Relaxed surfaces of NaScSe2 (R-3m)

Miller indices refer to the conventional cell with roughly a = 3.9 Å, c = 20.8 Å. A slab's termination, or an adsorbate's site, needn't be the most stable one. Unless it was free, the lattice is the bulk crystal's, which may come from another functional.

A (10-14) slab (6 Na, 6 Sc and 12 Se atoms), relaxed in r2SCAN:
24
Lattice="3.9276 0 0 0 8.2389 0 0 0 29.3288" pbc="T T F"
Se 0 4.896 7.371
Na 1.964 2.633 7.501
Se 0 0.304 7.659
Sc 1.964 6.634 7.815
Na 0 4.484 10.338
Sc 0 0.415 10.381
Se 1.964 6.731 10.405
Se 1.964 2.271 10.502
Se 0 0.377 13.114
Sc 1.964 2.258 13.245
Na 1.964 6.366 13.296
Se 0 4.138 13.357
Na 0 0.001 16.033
Se 1.964 2.228 15.972
Sc 0 4.109 16.083
Se 1.964 5.99 16.215
Se 0 4.095 18.827
Sc 1.964 5.952 18.947
Se 0 7.875 18.924
Na 1.964 1.882 18.99
Sc 0 7.971 21.514
Se 1.964 6.062 21.67
Na 0 3.733 21.828
Se 1.964 1.471 21.958

A (10-17) slab (14 Na, 14 Sc and 28 Se atoms), relaxed in r2SCAN:
56
Lattice="7.8553 0 0 -1.9638 10.5025 0 0 0 30.4938" pbc="T T F"
Na 5.891 10.067 7.582
Se 0.013 8.214 8.18
Se 3.915 8.214 8.181
Se 0.003 4.656 8.887
Se 3.925 4.674 8.897
Sc 1.962 6.467 8.851
Sc 5.893 6.469 8.875
Na 1.994 2.664 9.706
Na 5.861 2.664 9.703
Se 0 0.484 10.308
Se 3.928 0.468 10.346
Sc 0.019 9.146 10.732
Sc 3.908 9.145 10.732
Se 1.962 7.296 11.308
Se 5.893 7.311 11.321
Na -0.003 5.122 11.878
Na 3.931 5.13 11.886
Se 1.962 3.033 12.62
Se 5.893 3.032 12.619
Sc 0 1.196 13.008
Sc 3.927 1.177 12.986
Se -0.007 9.847 13.377
Se 3.935 9.846 13.378
Na 1.964 7.728 14.193
Na 5.891 7.726 14.196
Se 0.001 5.594 14.865
Se 3.927 5.595 14.861
Sc 1.971 3.745 15.247
Sc 5.884 3.746 15.247
Se -0.001 1.897 15.629
Se 3.928 1.895 15.632
Na 0 10.267 16.298
Na 3.927 10.265 16.301
Se 1.957 8.147 17.116
Se 5.899 8.146 17.117
Sc 0 6.295 17.486
Sc 3.928 6.313 17.508
Se 1.962 4.458 17.875
Se 5.893 4.458 17.874
Na 0.003 2.368 18.616
Na 3.924 2.361 18.608
Se 1.962 0.18 19.173
Se 5.893 0.194 19.185
Sc 1.983 8.848 19.762
Sc 5.872 8.848 19.762
Se 3.927 7.023 20.148
Se 0 7.007 20.186
Na 1.995 4.827 20.791
Na 5.861 4.827 20.788
Sc 1.962 1.021 21.619
Sc 5.894 1.024 21.643
Se -0.003 2.834 21.607
Se 3.93 2.817 21.597
Se 1.977 9.779 22.313
Se 5.878 9.779 22.314
Na 0.001 7.927 22.911
